Relaxed structures: amorphous SiO2/HfO2 with an oxide layer of 50% Ga and 50% P

Each slab has the added oxide between SiO2 below and HfO2 above. Learned potentials melted, quenched and relaxed it. DFT then relaxed only its middle, for up to 12 steps.

A slab (Ga4Hf24O112P4Si24), relaxed in r2SCAN:
168
Lattice="10.5 0 0 0 10.5 0 0 0 29" pbc="T T F"
O 9.397 2.346 5.071
O 0.727 4.237 5.104
O 8.346 4.826 5.078
O 1.41 1.772 5.54
Si 9.644 3.925 5.473
O 10.32 10.194 5.562
O 3.377 3.662 5.748
O 6.551 6.678 5.684
Si 10.37 1.303 5.857
Si 1.814 3.294 5.951
O 2.364 9.515 6.066
Si 7.235 5.285 6.194
O 6.019 4.172 6.339
O 4.699 8.564 6.29
Si 0.819 9.331 6.516
O 4.219 6.012 6.609
Si 4.443 4.417 6.732
Si 5.361 7.169 6.676
O 0.429 7.787 6.845
O 9.6 4.135 7.059
Si 3.451 9.07 7.194
O 9.992 1.498 7.438
O 1.483 3.366 7.549
O 7.773 5.666 7.704
O 2.749 7.837 8.031
O 0.869 9.965 8.017
Si 0.24 4.218 8.178
Si 1.226 7.245 8.193
O 5.928 7.349 8.204
O 4.053 10.207 8.197
O 4.112 3.984 8.257
O 0.948 5.666 8.289
Si 10.428 0.563 8.692
Si 7.134 6.558 8.95
O 0.427 7.851 9.429
O 9.199 9.982 9.386
O 6.404 0.346 9.508
O 8.269 7.584 9.531
O 8.641 1.798 9.614
O 10.101 3.885 9.624
Si 4.789 10.473 9.606
O 0.911 1.202 9.794
Si 3.726 4.194 9.822
Si 9.56 8.382 10.024
Si 7.881 0.471 10.171
O 3.777 1.093 10.177
O 2.463 3.256 10.201
O 6.534 5.855 10.274
O 3.292 5.679 10.373
Si 2.293 1.688 10.544
O 5.108 3.703 10.503
O 4.759 9.161 10.53
Si 9.112 3.051 10.613
O 7.74 3.79 11
Si 6.322 4.509 11.197
O 2.194 9.05 11.227
O 9.967 8.49 11.566
O 8.114 0.186 11.688
Si 3.74 8.954 11.773
Si 2.977 6.167 11.936
O 9.74 2.496 11.96
O 2.112 1.358 12.105
O 1.461 6.765 12.145
Si 1.016 8.357 12.159
O 3.956 7.434 12.296
O 4.391 2.372 12.845
O 5.869 4.576 12.765
O 3.281 4.872 12.839
O 4.015 10.154 12.83
Si 3.389 1.138 13.119
Ga 8.973 1.225 13.05
Si 4.48 3.913 13.428
O 0.994 9.162 13.516
O 7.37 1.184 13.953
O 10.248 1.137 14.411
O 2.767 1.14 14.62
Ga 1.222 10.396 14.83
O 4.273 3.744 15.002
P 7.2 1.387 15.467
O 7.121 7.921 15.497
O 9.659 7.864 15.513
O 1.166 6.249 15.606
O 4.842 6.653 15.646
O 7.817 2.818 15.699
O 5.707 1.283 15.816
Ga 0.014 2.088 16.035
Ga 3.083 2.748 15.991
O 1.481 8.793 16.005
O 1.312 3.436 16.118
P 0.645 7.556 16.148
O 8.315 5.868 16.223
P 5.62 7.79 16.197
O 5.097 9.197 16.228
O 7.996 0.343 16.269
P 8.363 7.374 16.286
O 1.125 0.722 16.494
Hf 8.234 4.078 17.241
O 3.343 4.128 17.499
Hf 1.458 5.139 17.494
Hf 5.087 0.355 17.64
O 3.355 1.627 17.57
O 9.53 2.2 17.626
O 0.402 7.23 17.636
O 5.97 7.282 17.648
O 8.396 8.006 17.657
O 6.364 4.438 17.785
O 10.067 4.65 17.88
O 2.975 6.587 17.943
O 6.716 1.739 18.11
Hf 4.729 5.572 18.074
O 10.186 9.923 18.214
Hf 1.646 0.075 18.321
Hf 8.333 0.26 18.407
O 3.5 9.615 18.423
O 6.422 9.763 18.605
Hf 3.171 2.867 19.336
O 1.482 4.003 19.303
Hf 10.102 3.092 19.445
O 8.245 3.915 19.35
Hf 10.107 8.144 19.437
Hf 6.397 3.058 19.517
Hf 2.943 7.891 19.489
Hf 6.928 7.97 19.461
O 1.436 1.514 19.717
O 4.69 4.213 19.671
O 4.807 1.552 19.821
O 4.915 6.921 19.83
O 1.396 9.175 19.763
O 8.645 1.497 19.947
O 8.452 6.742 19.918
O 8.44 9.287 19.893
O 1.311 6.725 19.965
O 3.154 2.668 21.537
O 6.654 2.67 21.538
O 10.148 2.672 21.539
O 3.154 7.92 21.549
O 6.655 7.922 21.55
O 10.147 7.923 21.551
O 3.156 0.141 21.734
O 6.657 0.142 21.737
O 10.155 0.143 21.737
O 3.156 5.394 21.74
O 6.658 5.395 21.742
O 10.156 5.396 21.744
Hf 1.406 1.257 22.02
Hf 4.907 1.256 22.02
Hf 8.405 1.26 22.023
Hf 1.406 6.509 22.034
Hf 4.908 6.508 22.034
Hf 8.406 6.512 22.037
Hf 3.156 3.919 23.123
Hf 6.657 3.919 23.125
Hf 10.156 3.92 23.126
Hf 3.156 9.175 23.129
Hf 6.656 9.174 23.132
Hf 10.155 9.176 23.133
O 1.405 2.626 23.491
O 4.906 2.625 23.492
O 8.404 2.627 23.497
O 1.403 7.88 23.504
O 4.905 7.879 23.506
O 8.403 7.88 23.512
O 1.409 5.067 23.557
O 4.906 5.066 23.556
O 8.408 5.068 23.558
O 1.407 10.322 23.551
O 4.905 10.322 23.552
O 8.406 10.323 23.554

A slab (Ga4Hf24O112P4Si24), relaxed in r2SCAN:
168
Lattice="10.5 0 0 0 10.5 0 0 0 30" pbc="T T F"
O 9.19 0.723 5.443
O 6.332 1.3 5.423
O 3.861 0.31 5.586
O 1.359 10.039 5.669
O 3.289 8.157 5.849
O 3.444 5.372 6.002
Si 7.74 1.018 6.197
Si 2.856 9.693 6.232
Si 10.483 0.13 6.314
Si 4.929 1.329 6.276
O 4.402 2.863 6.356
Si 3.821 6.833 6.628
O 5.456 6.79 6.646
O 7.414 4.981 6.915
O 1.947 3.514 7.001
Si 3.469 4.04 6.952
O 8.003 7.577 7.012
O 7.447 10.14 6.979
O 9.841 3.925 7.15
O 0.426 1.409 7.184
O 7.867 2.301 7.183
O 9.927 9.384 7.188
Si 6.879 6.454 7.34
Si 0.567 2.962 7.576
Si 8.284 3.799 7.611
Si 8.409 9.022 7.617
O 5.157 0.792 7.81
O 3.045 9.826 7.862
O 3.082 6.84 8.107
O 3.98 4.497 8.457
O 5.314 8.679 8.63
Si 4.472 10.071 8.635
O 6.716 6.516 8.96
O 0.556 2.949 9.194
O 8.104 3.951 9.203
O 8.279 9.181 9.209
Si 3.363 5.736 9.293
Si 5.675 7.48 9.732
O 4.048 0.264 10.041
O 2.16 5.004 10.12
O 4.396 6.589 10.239
Si 1.317 3.593 10.461
Si 8.88 3.768 10.681
Si 7.679 9.281 10.73
O 2.131 2.191 10.855
O 6.436 8.243 10.922
O 8.818 2.187 11.06
O 10.438 4.182 11.145
O 7.16 0.256 11.205
Si 3.292 1.093 11.205
O 7.952 4.649 11.662
O 8.849 8.826 11.765
Si 7.892 1.408 12.137
O 4.295 1.915 12.12
O 5.332 4.276 12.085
O 2.824 10.288 12.121
O 2.76 4.149 12.619
O 0.534 9.946 12.648
Si 6.825 4.21 12.744
Si 4.19 3.388 12.839
O 2.108 8 12.942
O 7.098 2.558 12.962
Si 9.482 9.603 13.024
P 1.943 9.492 13.082
O 8.755 0.524 13.217
Hf 2.3 5.911 13.485
O 6.856 5.202 13.99
O 9.612 8.657 14.325
O 4.591 3.126 14.366
O 3.859 5.989 14.442
O 5.534 8.16 14.417
O 2.211 9.965 14.517
O 5.865 0.118 14.723
O 0.921 5.403 14.699
Ga 5.608 6.261 14.827
Ga 5.097 1.713 15.337
P 5.936 9.241 15.404
O 7.468 8.982 15.695
O 1.058 1.544 15.784
Si 8.937 8.384 15.765
Si 2.242 0.461 15.874
O 3.636 1.086 16.15
O 8.591 1.672 16.312
O 8.936 6.834 16.258
O 1.156 7.53 16.503
Hf 0.392 5.66 16.586
O 5.937 6.312 16.559
O 6.181 2.29 16.717
O 5.258 9.212 16.765
O 9.672 4.104 17.045
O 9.723 9.215 16.952
O 1.877 9.965 17.117
Hf 10.331 2.162 17.185
P 7.417 1.643 17.295
Si 0.785 8.806 17.336
Ga 7.409 6.565 17.424
O 2.05 4.882 17.488
O 7.245 0.189 17.729
O 10.212 0.678 18.557
O 7.868 2.454 18.586
O 4.101 5.861 18.636
O 10.387 6.067 18.649
P 2.923 4.907 18.744
O 7.435 8.049 18.709
O 7.597 5.412 18.83
Hf 5.637 9.508 18.83
O 0.382 3.07 18.965
O 3.448 3.487 18.992
O 0.714 8.643 18.975
O 3.85 8.491 19.073
Hf 9.279 4.399 19.216
O 4.665 0.626 19.295
Hf 8.913 9.712 19.331
Ga 2.396 9.378 19.673
O 2.179 5.571 20.005
O 7.109 10.332 20.091
O 2.148 0.554 20.204
Hf 0.441 1.695 20.441
Hf 3.81 2.053 20.382
Hf 0.368 6.909 20.417
Hf 4.125 6.882 20.444
Hf 7.351 6.726 20.498
Hf 7.459 1.72 20.582
O 9.297 0.483 20.839
O 5.704 5.74 20.797
O 9.244 5.683 20.838
O 5.714 8.245 20.793
O 9.242 8.242 20.77
O 5.702 2.678 20.942
O 9.08 3.027 20.875
O 2.15 8.064 21.002
O 2.061 2.881 21.074
O 0.423 1.769 22.602
O 3.919 1.77 22.603
O 7.421 1.769 22.603
O 0.423 7.02 22.606
O 3.92 7.019 22.607
O 7.418 7.021 22.607
O 0.42 4.291 22.794
O 3.921 4.292 22.799
O 7.421 4.292 22.797
O 0.42 9.541 22.797
O 3.923 9.544 22.796
O 7.419 9.541 22.8
Hf 2.17 3.173 23.087
Hf 5.67 3.174 23.087
Hf 9.17 3.173 23.087
Hf 2.171 8.424 23.09
Hf 5.669 8.422 23.093
Hf 9.17 8.423 23.091
Hf 0.421 0.508 24.183
Hf 3.922 0.508 24.184
Hf 7.421 0.507 24.186
Hf 0.421 5.757 24.185
Hf 3.92 5.757 24.188
Hf 7.421 5.757 24.186
O 2.169 1.797 24.56
O 5.671 1.791 24.554
O 9.17 1.793 24.556
O 2.168 4.606 24.614
O 5.671 4.602 24.616
O 9.171 4.604 24.614
O 2.17 7.048 24.562
O 5.668 7.043 24.562
O 9.171 7.044 24.56
O 2.172 9.857 24.613
O 5.67 9.851 24.621
O 9.171 9.854 24.617

A slab (Ga4Hf24O112P4Si24), relaxed in r2SCAN:
168
Lattice="10.5 0 0 0 10.5 0 0 0 29" pbc="T T F"
O 3.067 4.83 5.025
O 5.625 4.54 5.145
O 4.667 7.1 5.093
O 2.52 8.545 5.22
O 5.421 1.825 5.406
O 1.335 2.779 5.434
Si 4.436 5.567 5.539
O 4.965 9.688 5.537
O 0.708 10.421 5.477
O 0.04 7.7 5.555
O 9.241 5.176 5.665
Si 4.02 8.399 5.829
O 3.071 0.876 5.926
O 7.597 3.036 5.904
Si 1.106 8.886 5.937
Si 1.522 1.25 6.04
Si 5.995 3.208 6.01
Si 2.011 4.146 6.067
Si 4.64 0.647 6.171
Si 10.241 6.297 6.333
O 1.077 5.396 6.521
Si 8.636 4.002 6.635
O 4.352 5.691 7.16
O 9.753 3.099 7.376
O 2.792 3.655 7.42
O 5.402 3.393 7.534
O 3.855 8.33 7.459
O 1.115 1.322 7.585
O 1.316 8.785 7.564
O 5.012 0.699 7.755
O 7.817 4.798 7.791
O 9.558 6.74 7.752
Si 4.153 4.334 8.019
Si 10.461 2.067 8.393
Si 2.661 8.774 8.481
Si 8.626 5.834 8.721
O 2.965 10.283 9.031
Si 4.29 0.697 9.217
O 9.509 1.104 9.402
O 0.67 2.898 9.543
O 7.583 6.74 9.5
O 4.184 4.61 9.573
O 9.827 5.132 9.677
O 2.287 8.024 9.862
O 5.442 10.309 9.922
O 3.785 2.088 9.989
Si 0.426 4.187 10.433
Si 3.508 3.626 10.676
O 0.308 9.781 10.67
Si 9.441 0.195 10.79
O 2.009 4.366 10.837
O 7.912 10.089 10.82
Si 7.231 6.758 11.086
Si 1.58 8.832 11.106
Si 6.338 9.728 11.115
O 6.341 8.109 11.31
O 6.585 5.348 11.455
O 8.708 6.824 11.777
O 10.174 3.921 11.883
O 0.823 7.619 11.886
O 2.764 9.594 11.956
O 4.225 3.745 12.094
O 5.465 10.395 12.345
O 9.505 0.657 12.409
Si 9.919 7.372 12.64
Ga 5.566 4.742 12.802
Si 4.008 9.99 12.981
Si 0.03 4.391 13.347
O 9.316 8.664 13.363
O 10.385 6.045 13.589
O 5.771 6.434 13.7
O 4.49 8.608 13.701
O 1.588 4.165 13.778
Si 9.273 10.246 13.765
O 3.35 6.477 13.921
O 3.506 0.491 14.118
O 5.975 3.776 14.327
P 4.646 7.227 14.31
O 9.589 3.797 14.543
O 1.202 8.187 14.469
O 0.141 10.424 14.722
O 7.982 10.486 14.666
Hf 1.693 6.28 14.914
Ga 2.293 3.286 15.272
O 3.793 4.309 15.47
P 0.778 9.233 15.526
P 5.313 3.968 15.7
O 4.817 7.476 15.799
Ga 3.571 0.286 15.962
P 9.85 4.239 16.056
O 0.925 4.436 16.152
Ga 7.123 9.987 16.209
O 9.264 5.603 16.316
O 1.994 9.722 16.287
O 5.368 0.029 16.432
O 2.484 1.894 16.359
O 10.207 8.594 16.411
O 5.428 2.685 16.492
O 5.945 5.131 16.46
O 2.218 6.96 16.556
O 9.402 3.071 16.875
O 7.299 8.253 16.921
Hf 5.689 6.879 17.539
O 7.567 0.673 17.616
Hf 9.078 7.365 17.736
O 3.648 0.409 18.064
Hf 5.648 1.453 18.168
O 3.945 5.721 18.2
O 0.343 0.975 18.297
O 7.444 6.2 18.386
O 0.409 6.387 18.403
Hf 2.212 1.85 18.465
Hf 2.415 7.097 18.489
Hf 8.901 1.857 18.57
O 4.434 8.149 18.708
O 4.155 2.758 18.951
O 7.028 2.86 18.954
O 9.513 8.682 19.083
O 1.788 3.642 19.203
O 1.947 8.793 19.45
O 9.38 3.604 19.499
Hf 3.823 4.516 19.759
Hf 7.515 4.692 19.779
Hf 0.317 4.954 19.805
Hf 3.837 9.789 19.752
Hf 0.254 10.003 19.767
O 5.441 0.485 20.009
O 2.186 0.717 20.219
O 5.629 5.385 20.22
O 2.236 5.922 20.247
O 9.212 0.791 20.253
O 9.089 5.936 20.332
O 0.381 4.664 21.895
O 3.878 4.662 21.896
O 7.378 4.663 21.895
O 0.38 9.914 21.893
O 3.878 9.912 21.894
O 7.38 9.913 21.892
O 0.381 1.941 22.088
O 3.88 1.94 22.089
O 7.379 1.939 22.087
O 0.38 7.19 22.088
O 3.88 7.188 22.091
O 7.381 7.189 22.087
Hf 2.129 0.827 22.378
Hf 5.629 0.827 22.377
Hf 9.13 0.827 22.376
Hf 2.129 6.076 22.38
Hf 5.63 6.076 22.38
Hf 9.13 6.076 22.379
Hf 0.381 3.412 23.477
Hf 3.88 3.411 23.479
Hf 7.38 3.412 23.478
Hf 0.38 8.663 23.478
Hf 3.881 8.662 23.479
Hf 7.381 8.662 23.475
O 9.128 9.956 23.849
O 2.131 2.265 23.902
O 5.63 2.266 23.902
O 9.129 2.265 23.901
O 2.127 4.707 23.855
O 5.629 4.708 23.854
O 9.13 4.705 23.851
O 2.13 7.515 23.904
O 5.631 7.517 23.901
O 9.13 7.515 23.903
O 2.128 9.957 23.852
O 5.631 9.957 23.851

A slab (Ga4Hf24O112P4Si24), relaxed in r2SCAN:
168
Lattice="10.5 0 0 0 10.5 0 0 0 30" pbc="T T F"
O 4.816 9.271 5.497
O 5.303 1.534 5.623
O 2.946 6.941 5.72
O 7.318 10.379 5.708
O 1.127 8.597 5.811
O 5.71 4.229 5.924
Si 5.718 0.02 6.07
O 1.994 0.681 6.14
O 5.503 6.865 6.205
Si 4.252 7.87 6.213
O 0.053 6.23 6.287
O 7.854 5.862 6.423
Si 1.434 7.113 6.406
O 9.991 10.393 6.414
Si 5.011 2.874 6.505
O 3.381 3.003 6.471
O 0.699 2.908 6.58
Si 1.025 9.971 6.639
Si 8.499 0.38 6.72
O 8.59 2.023 6.697
Si 6.28 5.552 6.711
Si 2.096 2.129 6.896
Si 9.253 5.872 7.255
Si 9.8 2.844 7.427
O 5.594 0.103 7.694
O 3.852 8.416 7.679
O 9.397 4.352 7.793
O 5.571 2.79 8.05
O 1.685 7.072 8.025
O 1.512 9.627 8.169
O 8.112 10.235 8.163
O 6.005 5.307 8.312
O 2.183 1.842 8.501
O 9.069 6.907 8.518
Si 2.499 8.381 8.561
O 10.091 1.973 8.764
Si 6.66 10.375 8.875
Si 5.738 3.947 9.188
Si 0.999 1.926 9.608
O 4.284 4.105 9.898
O 5.93 9.321 9.891
O 7.059 1.06 9.977
Si 9.479 6.73 10.103
O 2.693 8.438 10.147
O 6.874 3.783 10.288
O 1.186 3.292 10.439
O 0.478 7.193 10.445
O 1.059 0.766 10.721
O 9.365 5.264 10.9
O 8.326 7.345 11.159
Si 1.595 8.021 11.29
O 4.505 0.615 11.408
Si 4.121 4.657 11.399
Si 5.46 9.811 11.4
O 9.195 0.373 11.473
Si 7.683 0.855 11.477
O 4.707 6.139 11.498
Si 6.737 3.6 11.887
Si 0.212 0.162 11.976
Si 1.599 3.426 11.998
O 2.646 4.679 11.984
O 0.729 9.139 12.034
Si 8.449 5.97 12.07
O 5.109 3.56 12.25
O 4.777 8.634 12.219
O 6.817 10.211 12.214
O 7.493 2.262 12.306
O 2.504 7.326 12.426
O 7.289 4.961 12.559
Si 4.128 7.228 12.58
O 2.445 2.245 12.68
Ga 4.15 1.715 12.784
O 0.24 3.667 12.825
O 0.303 0.68 13.5
O 9.045 6.442 13.548
O 4.596 6.742 14.004
O 4.863 1.672 14.403
Ga 0.213 3.768 14.58
O 1.231 5.357 14.829
P 8.707 6.02 15.014
O 8.986 4.511 15.173
Hf 0.714 0.571 15.424
O 7.329 6.436 15.434
O 2.609 0.612 15.569
Ga 5.403 6.708 15.562
O 0.156 2.518 15.908
O 9.843 6.705 15.872
O 0.188 9.351 16.108
Hf 4.348 1.263 16.215
P 0.832 6.001 16.151
O 4.384 5.313 16.269
O 6.31 0.644 16.581
O 7.971 2.486 16.698
O 1.654 7.135 16.679
O 5.137 8.052 16.691
O 0.634 4.878 17.149
O 4.166 3.022 17.2
Hf 9.466 3.65 17.448
P 7.364 1.311 17.457
P 4.365 4.506 17.544
O 8.468 0.322 17.938
Hf 0.681 8.65 17.898
O 3.785 0.171 17.998
O 8.816 5.346 18.199
O 0.788 0.161 18.289
O 5.657 4.76 18.325
Hf 4.496 8.75 18.344
O 3.103 4.837 18.454
O 6.676 1.909 18.717
O 9.372 8.3 18.681
O 6.153 9.704 18.871
O 2.515 8.576 18.965
O 9.6 2.639 19.06
Ga 7.83 9.118 19.108
O 0.712 6.927 19.403
O 4.517 7.128 19.601
Hf 2.545 0.269 19.735
Hf 9.961 0.852 19.773
Hf 9.23 6.375 19.772
O 7.384 7.364 19.79
O 1.424 1.979 19.941
Hf 2.546 6.493 20.005
Hf 5.792 0.799 20.114
O 4.121 1.941 20.058
Hf 2.748 3.413 20.102
Hf 6.089 5.807 20.053
O 1.348 4.795 20.534
O 4.307 9.929 20.549
O 8.055 10.395 20.489
O 4.287 4.797 20.645
O 7.851 4.95 20.584
O 0.845 10.004 20.615
O 2.656 0.869 22.161
O 6.152 0.866 22.162
O 9.656 0.865 22.167
O 2.658 6.119 22.169
O 6.154 6.115 22.171
O 9.653 6.115 22.171
O 2.651 3.592 22.363
O 6.152 3.591 22.363
O 9.657 3.588 22.362
O 2.652 8.844 22.366
O 6.155 8.838 22.361
O 9.653 8.839 22.358
Hf 0.902 9.955 22.648
Hf 4.405 9.953 22.649
Hf 7.903 9.954 22.648
Hf 0.904 4.704 22.656
Hf 4.402 4.706 22.656
Hf 7.906 4.705 22.654
Hf 2.653 2.116 23.748
Hf 6.152 2.118 23.746
Hf 9.654 2.119 23.749
Hf 2.653 7.369 23.753
Hf 6.155 7.367 23.753
Hf 9.654 7.371 23.75
O 0.911 0.823 24.121
O 4.405 0.823 24.12
O 7.897 0.826 24.118
O 0.91 6.076 24.125
O 4.404 6.072 24.131
O 7.905 6.075 24.127
O 0.902 3.263 24.181
O 4.399 3.263 24.177
O 7.905 3.265 24.173
O 0.899 8.516 24.175
O 4.405 8.513 24.174
O 7.904 8.517 24.174

A slab (Ga4Hf24O112P4Si24), relaxed in r2SCAN:
168
Lattice="10.5 0 0 0 10.5 0 0 0 29" pbc="T T F"
O 3.835 1.949 5.091
O 5.42 7.312 5.09
O 4.566 9.791 5.173
O 4.214 4.76 5.338
O 7.179 9.641 5.251
O 2.009 0.063 5.524
O 2.869 7.014 5.629
O 0.617 8.298 5.581
O 9.753 10.49 5.583
Si 3.579 0.453 5.734
O 0.619 5.64 5.717
Si 5.799 8.831 5.656
Si 4.319 6.324 5.833
O 7.817 1.751 5.94
Si 3.627 3.347 5.937
Si 8.202 0.136 6.063
O 2.006 3.444 6.114
Si 0.658 9.84 6.079
O 9.778 3.491 6.225
Si 1.352 7.005 6.177
Si 0.667 4.243 6.547
Si 8.435 2.931 6.925
O 5.976 8.555 7.249
O 3.978 0.544 7.312
O 4.425 3.103 7.333
O 7.401 4.099 7.448
O 4.625 6.351 7.436
O 0.725 9.852 7.688
O 8.092 10.269 7.658
O 1.272 7.04 7.811
O 0.771 4.534 8.146
Si 4.677 1.736 8.171
O 8.822 2.155 8.292
Si 5.634 7.336 8.262
O 6.238 1.427 8.495
Si 7.788 0.97 8.706
O 6.863 6.361 8.712
Si 7.073 4.763 8.925
Si 1.14 5.89 8.954
O 2.777 9.389 9.34
Si 1.196 9.761 9.252
O 3.779 1.881 9.485
O 5.15 8.247 9.508
O 0.895 0.807 9.686
O 5.758 4.205 9.736
O 2.568 5.942 9.695
O 8.349 4.431 9.872
O 10.446 5.885 10.081
O 8.103 0.544 10.213
O 0.53 8.668 10.305
Si 3.991 9.017 10.352
O 0.24 3.317 10.68
Si 9.711 4.583 10.716
Si 3.805 1.494 11.045
Si 0.813 1.797 10.957
O 4.331 10.433 11.131
Si 2.991 6.357 11.218
Si 5.22 4.138 11.294
O 3.663 7.822 11.386
O 2.298 1.776 11.622
O 4.003 5.162 11.632
Si 8.577 1.041 11.665
O 4.802 2.608 11.699
Si 0.701 8.021 11.848
O 10.168 1.154 11.903
O 7.912 2.462 11.998
O 1.585 6.601 11.978
O 6.463 4.61 12.216
O 9.148 4.759 12.332
O 9.784 7.602 12.505
O 1.495 9.128 12.7
O 8.057 10.378 12.66
Si 7.754 3.845 12.812
Ga 9.553 6.315 13.732
P 8.49 10.228 14.151
O 9.992 10.153 14.276
O 7.611 3.693 14.377
Ga 1.217 9.575 14.408
O 7.781 8.963 14.59
O 0.629 5.95 14.703
O 8.04 0.976 14.896
O 8.215 6.215 14.888
O 2.725 10.377 14.976
O 2.294 3.099 15.512
O 4.858 9.273 15.519
O 0.779 8.233 15.722
O 2.796 6.606 15.8
P 1.294 6.722 15.836
Hf 7.081 4.941 15.876
O 5.803 6.689 15.985
P 3.79 10.196 16.069
O 0.692 1.161 16.213
Hf 6.684 8.496 16.209
O 4.367 1.119 16.346
P 1.097 2.639 16.334
O 10.268 3.364 16.271
O 4.973 4.367 16.282
Hf 9.095 1.377 16.647
Hf 3.873 2.904 16.994
Ga 4.327 6.068 16.951
O 8.94 9.973 17.025
O 7.563 2.568 17.158
O 0.642 6.431 17.231
O 3.183 9.687 17.381
O 7.978 7.583 17.464
O 7.974 5.008 17.647
Hf 9.951 8.377 17.589
O 6.24 9.68 17.686
O 1.816 2.803 17.789
O 3.061 5.924 18.365
O 0.786 9.356 18.532
O 5.594 6.281 18.632
O 9.675 1.876 18.698
O 4.535 3.19 18.803
Hf 8.245 3.371 18.845
Hf 7.665 6.45 19.144
O 10.019 4.357 19.325
O 9.674 7.114 19.268
Hf 0.87 6.012 19.364
Hf 2.549 9.69 19.352
Hf 0.788 2.676 19.624
Hf 5.956 9.767 19.565
O 4.276 0.491 19.671
O 4.317 8.479 19.657
Hf 4.125 6.576 19.919
O 6.842 1.153 20.038
Ga 5.151 2.067 20.022
O 1.758 0.97 20.107
O 7.247 4.55 20.127
O 2.046 7.629 20.111
O 7.047 8.093 20.142
O 1.886 4.408 20.175
O 0.467 9.703 21.748
O 5.718 9.697 21.746
O 0.47 2.694 21.754
O 5.716 2.71 21.753
O 0.474 6.197 21.755
O 5.719 6.2 21.753
O 8.244 2.704 21.947
O 2.997 6.201 21.948
O 8.249 6.198 21.942
O 2.994 9.702 21.941
O 2.994 2.704 21.952
O 8.241 9.699 21.952
Hf 1.879 0.951 22.235
Hf 7.132 0.952 22.234
Hf 1.881 4.452 22.24
Hf 7.128 4.452 22.238
Hf 7.131 7.947 22.234
Hf 1.882 7.952 22.232
Hf 4.465 2.703 23.338
Hf 9.716 2.699 23.336
Hf 4.467 6.202 23.338
Hf 9.715 6.198 23.335
Hf 4.465 9.701 23.329
Hf 9.718 9.699 23.334
O 0.508 0.947 23.708
O 5.758 0.953 23.701
O 0.508 4.447 23.71
O 5.759 4.455 23.712
O 0.509 7.954 23.702
O 5.759 7.952 23.705
O 3.318 0.95 23.76
O 8.569 0.952 23.762
O 3.318 4.455 23.769
O 8.567 4.452 23.764
O 8.569 7.945 23.762
O 3.318 7.955 23.759
